Relaxed point defects in Al2MgGeN4 (Pmn21)

Each is one defect in a periodic cell, named by the atoms that it adds and removes. Nearby atoms may have rearranged, and its site needn't be the most stable one. Unless it was free, the lattice is the bulk crystal's, which may come from another functional.

Mg in place of one N atom (Al16Ge8Mg9N31, charge +5), loosely relaxed in r2SCAN:
64
Lattice="6.3902 5.4445 -5.0776 6.3902 -5.4445 -5.0776 -6.3902 5.4445 -5.0776" pbc="T T T"
N 6.407 4.497 -13.148
Al 8.032 3.581 -12.67
Al 4.769 3.55 -12.649
Al 1.787 1.709 -11.106
N 6.404 1.022 -10.826
N 1.656 3.546 -10.758
N 4.67 3.566 -10.785
N 8.135 3.554 -10.81
N 1.748 9.045 -10.79
N 3.292 0.804 -10.717
N 9.534 0.798 -10.661
N 3.209 6.284 -10.593
Al 4.8 1.798 -10.171
Al 7.989 1.8 -10.173
Mg 6.419 4.406 -10.091
Ge 3.191 4.459 -10.121
Al 1.631 7.302 -10.148
Mg 0.278 2.772 -9.353
N -1.306 1.854 -8.297
N 4.886 1.877 -8.295
N 7.905 1.879 -8.305
N -1.439 7.297 -8.291
N 1.517 7.281 -8.272
N 3.216 -1.065 -8.249
N 9.614 -1.04 -8.204
N 3.172 4.331 -8.236
N 0.045 4.498 -8.142
N 6.38 -0.821 -7.965
N 6.391 4.541 -8.029
Mg 3.222 6.372 -7.7
Al 4.809 -1.834 -7.581
Al 7.981 -1.721 -7.634
Mg 9.554 0.938 -7.612
Ge 6.409 1.054 -7.648
Al 4.791 3.602 -7.576
Al 8.009 3.605 -7.581
Ge 0.027 6.424 -7.617
Mg 3.39 0.803 -7.526
Al -1.58 3.622 -7.522
Ge -0.281 0.663 -7.357
Al 1.649 4.097 -7.296
N 6.41 1.25 -5.79
N 6.429 -4.35 -5.679
N 4.762 -1.926 -5.67
N -1.67 3.544 -5.681
N 4.675 3.614 -5.703
N 0.022 1.005 -5.612
N 1.681 3.552 -5.57
Mg 6.361 -0.65 -5.469
N 3.217 0.841 -5.453
Al 4.68 -3.744 -5.185
Al 4.82 1.877 -5.074
Ge -3.167 4.47 -5.056
Mg 6.428 4.518 -5.109
Ge 3.223 -1.035 -5.041
Al -1.625 1.814 -5.015
Al 1.641 1.776 -4.959
Ge 3.231 4.473 -4.983
Mg -0.051 4.551 -4.978
N 3.242 -1.18 -3.185
N -1.468 1.865 -3.157
N 1.551 1.822 -2.965
Mg 3.366 0.761 -2.755
Ge -0.067 0.882 -2.532

Mg in place of one N atom (Al16Ge8Mg9N31, charge -1), loosely relaxed in r2SCAN:
64
Lattice="6.3902 5.4445 -5.0776 6.3902 -5.4445 -5.0776 -6.3902 5.4445 -5.0776" pbc="T T T"
N 6.389 4.663 -13.121
Al 4.818 3.705 -12.693
Al 7.96 3.706 -12.693
Mg 3.29 6.44 -12.703
N 4.747 3.571 -10.775
N 8.031 3.571 -10.774
N 1.739 3.66 -10.846
Mg 6.391 5.205 -10.75
N 3.132 0.826 -10.723
N 9.645 0.824 -10.721
N 6.389 1.122 -10.746
N 1.692 9.046 -10.742
N 3.052 6.345 -10.598
Al 1.557 1.868 -10.306
Al 4.627 1.73 -10.237
Al 8.151 1.73 -10.235
Ge 3.228 4.538 -10.143
Al 1.553 7.301 -10.109
Mg 6.39 3.134 -9.453
N -1.521 1.996 -8.476
N 1.52 1.998 -8.477
N 3.18 -0.974 -8.263
N 9.597 -0.975 -8.263
N 4.919 1.937 -8.334
N 7.859 1.938 -8.332
N 3.21 4.432 -8.261
N -1.475 7.369 -8.228
N 1.473 7.369 -8.228
N 6.388 -0.817 -8.107
N -0.001 4.653 -8.074
N 6.389 4.496 -7.97
Al -1.599 3.657 -7.661
Al 1.596 3.656 -7.661
Mg 3.2 6.397 -7.725
Al 4.774 -1.744 -7.624
Al 8.002 -1.744 -7.624
Mg 3.098 0.996 -7.626
Ge 6.389 0.973 -7.601
Ge -0.001 6.456 -7.574
Ge 0.001 1.232 -7.533
Al 4.742 3.681 -7.512
Al 8.037 3.682 -7.511
N 6.389 -4.324 -5.928
N 4.648 -1.786 -5.768
N -1.715 3.566 -5.764
N 1.713 3.564 -5.765
N 6.391 1.106 -5.738
N 4.697 3.601 -5.665
N 3.342 0.902 -5.521
Al 4.83 -3.577 -5.227
Ge 3.159 -0.905 -5.066
Mg 6.388 -0.885 -5.115
Al -1.629 1.726 -5.109
Al 1.63 1.722 -5.111
Ge -3.188 4.48 -5.062
Mg -0.001 4.502 -5.136
Ge 3.186 4.478 -5.061
Mg 6.389 4.672 -5.108
Al 4.839 1.856 -5.031
N 3.178 -1.013 -3.184
N -1.559 1.978 -3.193
N 1.556 1.978 -3.195
Ge -0.001 0.985 -2.829
Mg 3.188 0.953 -2.649

Mg in place of one N atom (Al16Ge8Mg9N31, charge -3), loosely relaxed in r2SCAN:
64
Lattice="6.3902 5.4445 -5.0776 6.3902 -5.4445 -5.0776 -6.3902 5.4445 -5.0776" pbc="T T T"
N 6.378 4.623 -13.121
Al 4.781 3.61 -12.753
Al 7.971 3.614 -12.727
Mg 3.194 6.4 -12.66
N 1.818 3.485 -10.882
N 4.708 3.522 -10.85
N 8.018 3.533 -10.831
N 1.698 9.117 -10.842
N 9.565 0.918 -10.621
N 3.184 6.265 -10.628
N 3.203 0.858 -10.539
Ge 3.224 4.455 -10.163
Mg 6.365 4.528 -10.242
Al 1.53 7.299 -10.167
Al 1.614 1.813 -10.104
Al 7.973 1.799 -10.086
Mg 0.053 10.036 -10.112
N 6.375 0.978 -10.004
Al 4.786 1.815 -10.042
N -1.883 7.545 -8.597
N 1.621 7.508 -8.421
N -1.509 1.826 -8.252
N 3.312 4.354 -8.316
N 3.228 -1.011 -8.213
N 9.565 -0.934 -8.232
N 1.539 1.771 -8.241
N 8.002 1.984 -8.193
N 4.807 1.973 -8.131
N 6.457 4.625 -8.149
N 6.403 -0.952 -7.957
Ge 6.404 0.995 -7.913
Ge 0.265 5.128 -7.831
Al 8.027 -1.83 -7.67
Mg 2.972 6.318 -7.673
Al 4.778 -1.856 -7.621
Mg 3.222 0.881 -7.636
Ge -0.004 0.987 -7.566
Al 4.881 3.738 -7.648
Al 8.037 3.712 -7.612
Al 1.787 3.5 -7.543
Al -1.525 3.568 -7.505
Mg -3.238 6.517 -7.478
N 6.318 1.158 -5.883
N 4.749 3.864 -5.813
N 6.396 -4.342 -5.694
N 4.657 -1.862 -5.729
N 0 1.084 -5.68
N 3.201 0.787 -5.591
N -1.776 3.488 -5.624
N 1.881 3.463 -5.633
Mg 6.538 -0.891 -5.493
Al 4.746 2.108 -5.354
Mg 0.04 4.477 -5.27
Al 4.773 -3.611 -5.053
Ge 3.093 -1.041 -5.149
Al -1.658 1.762 -4.994
Al 1.663 1.753 -5.008
Ge -3.206 4.464 -4.999
Ge 3.224 4.566 -5.017
Mg 4.853 0.25 -3.966
N 3.239 -0.964 -3.227
N 1.454 1.842 -3.161
N -1.542 1.801 -3.126
Ge -0.025 0.964 -2.498

Mg in place of one N atom (Al16Ge8Mg9N31, charge +2, atomic moments summing to 0.5 μB), loosely relaxed in r2SCAN:
64
Lattice="6.3902 5.4445 -5.0776 6.3902 -5.4445 -5.0776 -6.3902 5.4445 -5.0776" pbc="T T T"
N 6.389 4.638 -13.137
Al 4.787 3.659 -12.734
Al 7.991 3.659 -12.734
Mg 6.389 5.05 -10.887
N 6.39 1.152 -10.788
N 1.746 3.641 -10.832
N 4.774 3.625 -10.793
N 8.004 3.626 -10.793
N 1.714 9.034 -10.763
N 3.134 0.85 -10.695
N 9.644 0.85 -10.695
N 3.228 6.345 -10.639
Al 4.652 1.755 -10.268
Al 8.127 1.755 -10.268
Al 1.588 1.871 -10.233
Ge 3.229 4.522 -10.145
Al 1.603 7.277 -10.143
Mg 6.389 3.138 -9.419
N -1.532 1.965 -8.377
N 1.531 1.965 -8.377
N 4.935 1.96 -8.352
N 7.844 1.96 -8.352
N 3.199 -1.003 -8.272
N 9.579 -1.004 -8.272
N 3.2 4.43 -8.273
N -1.497 7.338 -8.262
N 1.495 7.338 -8.262
N 6.389 -0.821 -8.101
N -0.001 4.637 -8.087
N 6.389 4.574 -8.012
Mg 3.184 0.98 -7.677
Mg 9.595 0.98 -7.677
Ge 0 1.15 -7.719
Mg 3.211 6.383 -7.703
Al 4.794 -1.756 -7.618
Al 7.984 -1.757 -7.618
Ge 6.389 0.975 -7.612
Al -1.594 3.686 -7.648
Al 1.592 3.686 -7.648
Ge -0.001 6.446 -7.614
Al 4.731 3.692 -7.526
Al 8.048 3.692 -7.526
N 6.389 -4.335 -5.777
N 4.643 -1.804 -5.754
N -1.692 3.612 -5.755
N 1.69 3.612 -5.755
N 6.389 1.098 -5.746
N 4.675 3.59 -5.685
N 3.16 0.9 -5.561
Al 4.8 -3.573 -5.155
Ge 3.16 -0.923 -5.067
Mg 6.389 -0.886 -5.12
Al 4.786 1.833 -5.066
Ge -3.192 4.498 -5.063
Ge 3.191 4.498 -5.063
Mg -0.001 4.582 -5.126
Mg 6.39 4.59 -5.116
Al -1.624 1.894 -5.033
Al 1.622 1.894 -5.034
N 3.189 -1.014 -3.196
N -1.493 1.926 -3.177
N 1.49 1.925 -3.178
Mg 3.177 0.938 -2.626
Ge -0.002 0.985 -2.577

Mg in place of one N atom (Al16Ge8Mg9N31, charge +4, atomic moments summing to 0.4 μB), loosely relaxed in r2SCAN:
64
Lattice="6.3902 5.4445 -5.0776 6.3902 -5.4445 -5.0776 -6.3902 5.4445 -5.0776" pbc="T T T"
N 6.389 4.661 -13.076
Al 4.75 3.641 -12.706
Al 8.029 3.641 -12.706
Mg 6.389 4.98 -10.856
N 6.39 1.157 -10.786
N 1.739 3.631 -10.831
N 4.768 3.63 -10.784
N 8.01 3.63 -10.783
N 1.711 9.038 -10.772
N 3.124 0.868 -10.691
N 9.656 0.868 -10.691
N 3.187 6.333 -10.645
Al 4.654 1.749 -10.265
Al 8.125 1.749 -10.265
Al 1.604 1.881 -10.234
Ge 3.216 4.512 -10.137
Al 1.568 7.281 -10.143
Mg 6.389 3.093 -9.408
N 4.934 1.956 -8.353
N 7.844 1.956 -8.353
N 3.204 -1.01 -8.273
N 9.574 -1.01 -8.273
N -1.534 1.946 -8.319
N 1.531 1.945 -8.319
N 3.187 4.421 -8.275
N -1.493 7.346 -8.262
N 1.491 7.346 -8.262
N 6.389 -0.824 -8.099
N -0.001 4.637 -8.086
N 6.389 4.597 -8.074
Ge -0.002 1.07 -7.978
Mg 3.225 0.965 -7.668
Mg 9.553 0.965 -7.668
Mg 3.202 6.37 -7.695
Al 4.808 -1.756 -7.621
Al 7.97 -1.756 -7.621
Ge 6.389 0.971 -7.614
Al -1.585 3.71 -7.636
Al 1.583 3.709 -7.636
Ge -0.001 6.449 -7.607
Al 4.724 3.687 -7.543
Al 8.055 3.687 -7.543
N 4.649 -1.814 -5.753
N 6.389 1.093 -5.753
N -1.707 3.645 -5.754
N 1.706 3.646 -5.754
N 6.389 -4.341 -5.744
N 4.679 3.594 -5.695
N 3.202 0.889 -5.568
Al 4.785 -3.563 -5.156
Mg 6.39 4.554 -5.16
Ge 3.173 -0.932 -5.06
Mg 6.389 -0.877 -5.123
Al 4.821 1.837 -5.065
Ge -3.218 4.53 -5.061
Ge 3.216 4.53 -5.061
Mg -0.001 4.591 -5.114
Al -1.844 1.994 -5.001
Al 1.843 1.994 -5.002
N 3.201 -1.023 -3.198
N -1.476 1.906 -3.213
N 1.474 1.905 -3.213
Mg 3.186 0.926 -2.618
Ge -0.001 0.975 -2.559

Mg in place of one N atom (Al16Ge8Mg9N31, charge -2, atomic moments summing to 0.6 μB), loosely relaxed in r2SCAN:
64
Lattice="6.3902 5.4445 -5.0776 6.3902 -5.4445 -5.0776 -6.3902 5.4445 -5.0776" pbc="T T T"
N 6.372 4.616 -13.141
Al 4.778 3.599 -12.753
Al 7.917 3.55 -12.727
Mg 3.212 6.409 -12.656
N 1.824 3.497 -10.885
N 4.707 3.531 -10.85
N 7.993 3.52 -10.836
N 1.699 9.077 -10.8
N 9.579 0.933 -10.613
N 3.184 6.285 -10.614
N 3.194 0.853 -10.532
Ge 3.23 4.466 -10.163
Mg 6.357 4.529 -10.217
Al 1.512 7.258 -10.151
Al 1.613 1.832 -10.099
Al 4.785 1.818 -10.056
Al 7.974 1.796 -10.08
Mg 0.05 10.052 -10.131
N 6.376 0.98 -10.05
N -1.845 7.507 -8.572
N 3.347 4.375 -8.312
N 1.509 7.355 -8.345
N 3.183 -1.083 -8.214
N 9.576 -0.932 -8.231
N 1.536 1.81 -8.229
N -1.48 1.884 -8.236
N 4.795 1.96 -8.151
N 7.999 1.974 -8.192
N 6.471 4.623 -8.121
N 6.401 -0.938 -7.937
Ge 6.395 1.001 -7.919
Ge 0.322 5.158 -7.923
Al 8.035 -1.826 -7.675
Mg 3.055 6.328 -7.656
Al 4.777 -1.854 -7.616
Mg 3.21 0.847 -7.648
Ge 0.006 0.981 -7.564
Al 4.898 3.723 -7.643
Al 8.033 3.694 -7.584
Al 1.861 3.522 -7.532
Al -1.587 3.616 -7.493
Mg -3.241 6.516 -7.481
N 6.306 1.17 -5.888
N 4.741 3.858 -5.809
N 6.398 -4.325 -5.691
N 4.65 -1.836 -5.716
N 0.005 1.08 -5.683
Mg 6.539 -0.87 -5.574
N 3.195 0.79 -5.593
N -1.761 3.508 -5.631
N 1.878 3.479 -5.636
Al 4.752 2.115 -5.333
Mg 0.049 4.489 -5.283
Ge 3.058 -1.04 -5.164
Al 4.784 -3.587 -5.042
Al -1.639 1.77 -5.004
Al 1.658 1.761 -5.011
Ge -3.209 4.466 -4.997
Ge 3.229 4.581 -5.01
Mg 4.824 0.213 -4.028
N 3.223 -0.965 -3.226
N 1.457 1.849 -3.164
N -1.529 1.816 -3.134
Ge -0.017 0.97 -2.493

Al in place of one N atom (Al17Ge8Mg8N31, charge +2), loosely relaxed in r2SCAN:
64
Lattice="6.3902 5.4445 -5.0776 6.3902 -5.4445 -5.0776 -6.3902 5.4445 -5.0776" pbc="T T T"
N 6.321 4.361 -13.095
Al 4.726 3.559 -12.655
Al 7.992 3.566 -12.691
Mg 3.29 6.396 -12.741
Al 1.834 1.86 -11.125
N 1.696 3.69 -10.9
N 3.28 0.813 -10.756
N 6.396 1.1 -10.792
N 4.631 3.554 -10.777
N 8.106 3.565 -10.806
N 1.71 9.035 -10.782
N 9.587 0.868 -10.602
N 3.213 6.331 -10.632
Al 1.611 7.267 -10.163
Al 4.776 1.806 -10.139
Al 7.992 1.818 -10.13
Mg 6.369 4.398 -10.08
Ge 3.192 4.521 -10.134
Mg 0.013 9.962 -10.113
Al 0.591 2.079 -8.984
N 3.179 -1.042 -8.273
N 9.591 -1.025 -8.276
N -1.217 1.864 -8.303
N 4.833 1.868 -8.254
N 7.882 1.853 -8.255
N 3.239 4.464 -8.251
N -1.486 7.302 -8.298
N 1.51 7.277 -8.282
N 6.345 -0.818 -8.14
N -0.013 4.638 -8.052
N 6.402 4.558 -8.002
Al 7.951 -1.626 -7.696
Al 4.794 -1.766 -7.616
Mg 3.076 0.931 -7.622
Ge 6.36 0.991 -7.619
Al -1.54 3.605 -7.577
Al 4.78 3.625 -7.588
Al 8 3.589 -7.57
Al 1.641 3.808 -7.581
Mg 3.198 6.398 -7.627
Ge -0.002 6.463 -7.591
Ge 0.228 0.59 -7.286
N 6.387 1.108 -5.75
N 4.712 -1.846 -5.732
N -1.695 3.539 -5.714
N 1.707 3.553 -5.701
N 4.689 3.606 -5.721
N 6.489 -4.304 -5.62
N 3.179 0.868 -5.452
N -0.012 0.962 -5.463
Mg -0.023 4.564 -5.152
Al 4.732 -3.61 -5.124
Ge 3.196 -0.993 -5.075
Mg 6.384 -0.811 -5.118
Al 4.803 1.847 -5.086
Ge -3.185 4.47 -5.075
Ge 3.214 4.486 -5.058
Al -1.617 1.804 -5.019
Al 1.607 1.811 -4.97
N 3.225 -1.203 -3.205
N -1.484 1.895 -3.125
N 1.543 1.87 -2.959
Mg 3.343 0.743 -2.774
Ge -0.059 0.918 -2.541

Al in place of one N atom (Al17Ge8Mg8N31, charge +4), loosely relaxed in r2SCAN:
64
Lattice="6.3902 5.4445 -5.0776 6.3902 -5.4445 -5.0776 -6.3902 5.4445 -5.0776" pbc="T T T"
N 6.359 4.625 -13.191
Al 7.907 3.593 -12.721
Al 4.773 3.663 -12.678
N 8.051 3.625 -10.851
N 1.641 9.019 -10.886
N 6.341 1.066 -10.793
N 1.666 3.628 -10.775
N 4.643 3.612 -10.791
N 9.544 0.934 -10.63
N 3.155 6.331 -10.613
N 3.138 0.859 -10.492
Mg 6.368 4.583 -10.256
Al 4.748 1.862 -10.166
Al 7.944 1.871 -10.177
Al 1.562 7.277 -10.167
Al 1.54 1.878 -10.145
Ge 3.163 4.523 -10.143
N 3.141 -1.269 -8.375
N 9.556 -1.031 -8.274
N -1.484 1.907 -8.301
N 7.791 1.905 -8.303
N 1.424 7.281 -8.286
Mg 3.141 0.643 -8.211
N 1.533 2.006 -8.187
N 4.737 1.964 -8.206
N 3.13 4.356 -8.212
N 6.437 4.683 -8.153
N -1.536 7.314 -8.237
N 6.331 -0.818 -8.04
Al 4.916 3.814 -7.751
Al 1.309 3.902 -7.755
Mg 9.527 0.942 -7.654
Al 7.944 3.662 -7.679
Mg 3.164 6.412 -7.658
Al 4.75 -1.85 -7.644
Al 7.96 -1.764 -7.602
Ge -0.014 0.997 -7.591
Ge 6.313 1.033 -7.608
Al -1.811 3.569 -7.627
Mg -3.242 6.396 -7.572
Ge -0.037 6.388 -7.595
Al 3.089 2.59 -6.854
N 4.522 3.552 -5.85
N 4.61 -1.812 -5.76
N -1.713 3.592 -5.795
N 1.712 3.583 -5.844
N 6.351 -4.343 -5.715
N 3.13 1.017 -5.681
N -0.05 1.097 -5.736
N 6.339 1.127 -5.737
Mg 6.32 -0.85 -5.446
Ge 3.128 -0.883 -5.162
Ge -3.253 4.408 -5.158
Al 4.748 -3.57 -5.1
Al -1.642 1.821 -5.08
Mg -0.044 4.553 -5.066
Mg 6.338 4.552 -5.146
Al 1.472 1.827 -4.999
Al 4.794 1.824 -5.009
Ge 3.145 4.611 -5.038
N 3.146 -0.971 -3.268
N -1.496 1.858 -3.204
N 1.479 1.931 -3.16
Ge -0.007 1.026 -2.514

Al in place of one N atom (Al17Ge8Mg8N31, charge +6), loosely relaxed in r2SCAN:
64
Lattice="6.3902 5.4445 -5.0776 6.3902 -5.4445 -5.0776 -6.3902 5.4445 -5.0776" pbc="T T T"
N 6.415 4.497 -13.14
Al 8.043 3.581 -12.664
Al 4.769 3.554 -12.65
Al 1.786 1.687 -11.023
N 6.402 1.006 -10.845
N 4.641 3.563 -10.789
N 8.167 3.552 -10.805
N 1.768 9.066 -10.78
N 3.3 0.797 -10.697
N 9.495 0.767 -10.672
N 1.575 3.517 -10.669
N 3.2 6.273 -10.591
Al 4.8 1.798 -10.182
Al 7.984 1.796 -10.188
Mg 0.043 9.953 -10.175
Mg 6.417 4.398 -10.09
Ge 3.18 4.452 -10.089
Al 1.642 7.326 -10.147
Al 0.033 2.929 -9.53
N -1.217 1.9 -8.35
N 4.887 1.897 -8.313
N 7.927 1.899 -8.323
N -1.437 7.292 -8.291
N 1.519 7.282 -8.276
N 3.234 -1.072 -8.228
N 9.598 -1.05 -8.197
N 3.175 4.325 -8.221
N 0.046 4.412 -8.205
N 6.401 4.552 -8.007
N 6.391 -0.802 -7.915
Ge 6.417 1.113 -7.679
Mg 3.203 6.346 -7.706
Al 4.816 -1.848 -7.581
Al 7.981 -1.753 -7.627
Mg 9.547 0.925 -7.608
Al 4.795 3.613 -7.565
Al 8.023 3.617 -7.57
Ge 0.034 6.422 -7.638
Mg 3.4 0.809 -7.537
Al -1.581 3.622 -7.487
Ge -0.235 0.675 -7.372
Al 1.64 4.006 -7.332
N 6.415 1.338 -5.819
Mg 6.379 -0.549 -5.666
N -1.654 3.533 -5.657
N 4.667 3.631 -5.693
N 6.418 -4.306 -5.621
N 4.838 -1.957 -5.621
N 0.024 0.993 -5.616
N 1.666 3.522 -5.581
N 3.236 0.829 -5.456
Al 4.629 -3.822 -5.206
Al 4.816 1.893 -5.07
Ge 3.243 -1.033 -5.016
Al -1.621 1.795 -5.004
Al 1.646 1.753 -4.956
Ge 3.2 4.448 -4.985
Ge -3.148 4.468 -5.035
Mg -0.036 4.548 -4.961
N 3.26 -1.175 -3.168
N -1.472 1.851 -3.135
N 1.555 1.816 -2.942
Mg 3.368 0.767 -2.721
Ge -0.054 0.891 -2.522

Al in place of one N atom (Al17Ge8Mg8N31, charge -2), loosely relaxed in r2SCAN:
64
Lattice="6.3902 5.4445 -5.0776 6.3902 -5.4445 -5.0776 -6.3902 5.4445 -5.0776" pbc="T T T"
N 6.39 4.641 -13.113
Al 4.779 3.736 -12.649
Al 8.001 3.736 -12.649
N 1.793 3.488 -10.952
N 4.671 3.645 -10.782
N 8.109 3.646 -10.782
N 1.67 9.042 -10.799
N 3.21 0.866 -10.651
N 6.391 1.206 -10.706
N 9.571 0.866 -10.65
N 3.143 6.294 -10.569
Al 4.762 1.875 -10.16
Al 8.019 1.876 -10.16
Mg 6.39 4.544 -10.173
Al 1.617 1.815 -10.15
Ge 3.132 4.464 -10.107
Al 1.556 7.272 -10.11
Mg 0 9.983 -10.116
Al -0.001 4.571 -8.425
N 3.2 -1.007 -8.268
N 9.58 -1.008 -8.268
N 1.579 1.754 -8.25
N 4.88 1.876 -8.291
N 7.9 1.877 -8.291
N -1.523 7.506 -8.256
N 1.523 7.507 -8.256
N -1.58 1.753 -8.25
N 3.318 4.33 -8.246
N 6.39 -0.901 -8.054
N 6.39 4.571 -8.076
Al 4.739 -1.884 -7.728
Al 8.04 -1.883 -7.727
Ge 6.39 0.99 -7.724
Mg -3.095 6.313 -7.673
Mg 3.095 6.313 -7.672
Mg 3.266 0.881 -7.585
Mg 9.514 0.88 -7.585
Ge 0 1.013 -7.593
Al 4.861 3.61 -7.589
Al 7.918 3.61 -7.589
Ge 0 6.581 -7.559
Al -1.797 3.504 -7.515
Al 1.795 3.504 -7.516
N 4.598 -1.956 -5.875
N 6.39 1.172 -5.868
Mg 6.39 -0.914 -5.75
N 6.39 -4.391 -5.695
N 0 1.086 -5.71
N 4.72 3.597 -5.721
N -1.806 3.503 -5.62
N 1.805 3.503 -5.621
N 3.247 0.849 -5.491
Mg -0.001 4.542 -5.452
Al 4.773 -3.629 -5.071
Ge 3.258 -0.981 -5.03
Al -1.63 1.758 -5.035
Al 1.63 1.758 -5.035
Al 4.834 1.827 -5.031
Ge -3.242 4.507 -5.049
Ge 3.241 4.506 -5.049
N 3.071 -1.115 -3.169
N -1.502 1.782 -3.182
N 1.502 1.782 -3.181
Ge 0 0.93 -2.496

Al in place of one N atom (Al17Ge8Mg8N31, charge -4), loosely relaxed in r2SCAN:
64
Lattice="6.3902 5.4445 -5.0776 6.3902 -5.4445 -5.0776 -6.3902 5.4445 -5.0776" pbc="T T T"
N 6.375 4.651 -13.124
Al 8.029 3.723 -12.733
Al 4.798 3.739 -12.65
N 1.788 3.517 -10.986
N 8.101 3.643 -10.887
N 4.696 3.667 -10.78
N 6.394 1.2 -10.702
N 9.582 0.875 -10.636
N 3.214 0.996 -10.554
N 3.132 6.287 -10.595
N 1.473 8.922 -10.623
Al 8.032 1.934 -10.185
Mg 6.454 4.531 -10.184
Al 1.618 1.855 -10.131
Al 4.773 1.895 -10.138
Ge 3.136 4.466 -10.129
Mg -0.062 10.012 -10.084
Al 1.506 7.191 -10.05
Al -0.068 4.541 -8.477
N 3.172 -1.013 -8.427
N 9.597 -0.998 -8.273
N 4.902 1.895 -8.277
N 7.914 1.932 -8.298
N 3.302 4.332 -8.259
N -1.51 7.514 -8.278
N 6.44 -0.865 -8.151
N -1.581 1.783 -8.25
N 1.563 1.778 -8.237
N 1.536 7.424 -8.201
N 6.404 4.561 -8.077
Al 4.739 -1.89 -7.97
Al 8.045 -1.866 -7.763
Mg 3.263 0.828 -7.655
Ge 6.413 1.003 -7.737
Mg 9.514 0.907 -7.612
Ge -0.005 1.016 -7.599
Al 4.857 3.621 -7.596
Mg 3.141 6.321 -7.642
Mg -3.103 6.389 -7.609
Ge -0.007 6.535 -7.556
Al 1.759 3.527 -7.526
Al -1.837 3.534 -7.44
Al 7.879 3.598 -7.422
N -3.372 4.479 -7.288
N 4.657 -2.008 -6.141
N 6.366 1.096 -5.876
Mg 6.345 -0.965 -5.839
N 6.406 -4.382 -5.695
N 0.024 1.058 -5.724
N 4.703 3.604 -5.736
N 3.256 0.853 -5.559
N 1.801 3.513 -5.63
N -1.71 3.464 -5.482
Mg 0.013 4.55 -5.4
Ge -3.304 4.496 -5.303
Al 4.778 -3.541 -5.102
Al -1.608 1.706 -5.056
Al 1.666 1.733 -5.075
Al 4.81 1.807 -5.068
Ge 3.238 4.516 -5.057
Ge 3.381 -1.1 -5.007
N -1.483 1.699 -3.227
N 1.506 1.804 -3.211
Ge 0.023 0.926 -2.501

Al in place of one N atom (Al17Ge8Mg8N31, charge +3, atomic moments summing to 0.5 μB), loosely relaxed in r2SCAN:
64
Lattice="6.3902 5.4445 -5.0776 6.3902 -5.4445 -5.0776 -6.3902 5.4445 -5.0776" pbc="T T T"
N 6.363 4.615 -13.185
Al 7.929 3.623 -12.719
Al 4.764 3.674 -12.682
N 1.643 9.033 -10.889
N 6.343 1.127 -10.756
N 1.657 3.615 -10.785
N 4.632 3.634 -10.789
N 8.065 3.647 -10.843
N 9.526 0.933 -10.648
N 3.141 6.332 -10.596
N 3.153 0.862 -10.505
Mg 6.368 4.581 -10.255
Al 4.753 1.886 -10.165
Al 7.945 1.891 -10.165
Al 1.555 7.295 -10.157
Al 1.544 1.865 -10.141
Ge 3.14 4.52 -10.134
N 3.168 -1.257 -8.386
N 9.536 -1.032 -8.28
N -1.53 1.808 -8.3
N 7.8 1.906 -8.287
N 1.442 7.35 -8.293
Mg 3.173 0.646 -8.228
N 1.559 1.946 -8.183
N 4.74 1.971 -8.203
N 3.088 4.336 -8.211
N 6.442 4.671 -8.15
N -1.529 7.352 -8.238
N 6.331 -0.816 -8.063
Al 4.902 3.817 -7.751
Al 1.176 3.866 -7.782
Al -1.667 3.549 -7.689
Al 7.977 3.664 -7.679
Mg 3.134 6.403 -7.673
Al 4.763 -1.853 -7.644
Al 7.946 -1.768 -7.603
Mg 9.513 0.933 -7.632
Ge -0.018 0.981 -7.599
Ge 6.315 1.028 -7.602
Mg -3.21 6.391 -7.585
Ge -0.003 6.412 -7.585
Al 3.046 2.607 -6.878
N 4.508 3.564 -5.858
N 4.616 -1.826 -5.765
N -1.703 3.582 -5.818
N 1.685 3.578 -5.844
N 6.35 -4.353 -5.714
N 3.133 1.03 -5.669
N -0.051 1.092 -5.737
N 6.335 1.116 -5.727
Mg 6.313 -0.868 -5.323
Ge 3.149 -0.874 -5.152
Ge -3.233 4.404 -5.179
Al 4.737 -3.592 -5.094
Al -1.644 1.823 -5.087
Mg 6.335 4.545 -5.138
Mg -0.053 4.588 -5.097
Al 1.467 1.83 -4.996
Al 4.789 1.841 -5.006
Ge 3.12 4.612 -5.046
N 3.2 -0.991 -3.263
N -1.499 1.846 -3.204
N 1.481 1.919 -3.155
Ge -0.007 1.015 -2.513

Al in place of one N atom (Al17Ge8Mg8N31, charge +1, atomic moments summing to 0.4 μB), loosely relaxed in r2SCAN:
64
Lattice="6.3902 5.4445 -5.0776 6.3902 -5.4445 -5.0776 -6.3902 5.4445 -5.0776" pbc="T T T"
N 6.317 4.376 -13.068
Al 7.994 3.584 -12.698
Mg 3.298 6.402 -12.744
Al 4.721 3.57 -12.645
Al 1.832 1.813 -11.029
N 3.352 0.776 -10.85
N 1.699 3.683 -10.911
N 6.409 1.117 -10.792
N 4.625 3.553 -10.767
N 8.112 3.569 -10.814
N 1.708 9.039 -10.788
N 9.596 0.883 -10.593
N 3.203 6.326 -10.633
Al 1.606 7.27 -10.167
Al 4.777 1.799 -10.149
Al 8.003 1.825 -10.127
Mg 6.366 4.384 -10.082
Ge 3.175 4.512 -10.125
Mg 0.016 9.989 -10.102
Al 0.712 2.002 -8.924
N 3.183 -1.033 -8.285
N 9.595 -1.016 -8.262
N -1.193 1.859 -8.315
N 4.827 1.86 -8.258
N 7.879 1.851 -8.252
N -1.488 7.325 -8.309
N 1.509 7.294 -8.286
N 3.218 4.459 -8.237
N 6.347 -0.824 -8.142
N 6.394 4.542 -8.024
N -0.017 4.674 -8.038
Al 7.954 -1.657 -7.693
Mg 3.026 0.957 -7.664
Al 4.791 -1.764 -7.621
Ge 6.356 0.98 -7.62
Al -1.519 3.603 -7.593
Al 4.774 3.624 -7.593
Al 7.994 3.595 -7.579
Mg 3.189 6.396 -7.619
Ge -0.009 6.484 -7.595
Al 1.608 3.782 -7.54
Ge 0.225 0.615 -7.242
N 6.43 -4.336 -5.707
N 4.714 -1.838 -5.738
N 6.385 1.097 -5.75
N -1.69 3.522 -5.729
N 4.691 3.613 -5.723
N 1.704 3.586 -5.647
N 3.175 0.876 -5.455
N -0.026 0.95 -5.419
Mg -0.033 4.576 -5.15
Al 4.767 -3.606 -5.127
Ge 3.201 -0.988 -5.082
Mg 6.399 -0.839 -5.098
Al 4.802 1.852 -5.094
Ge -3.173 4.474 -5.094
Al -1.631 1.801 -5.013
Al 1.598 1.822 -4.963
Ge 3.222 4.502 -5.042
N 3.228 -1.209 -3.216
N -1.511 1.906 -3.142
N 1.536 1.86 -2.963
Mg 3.336 0.754 -2.795
Ge -0.077 0.918 -2.558
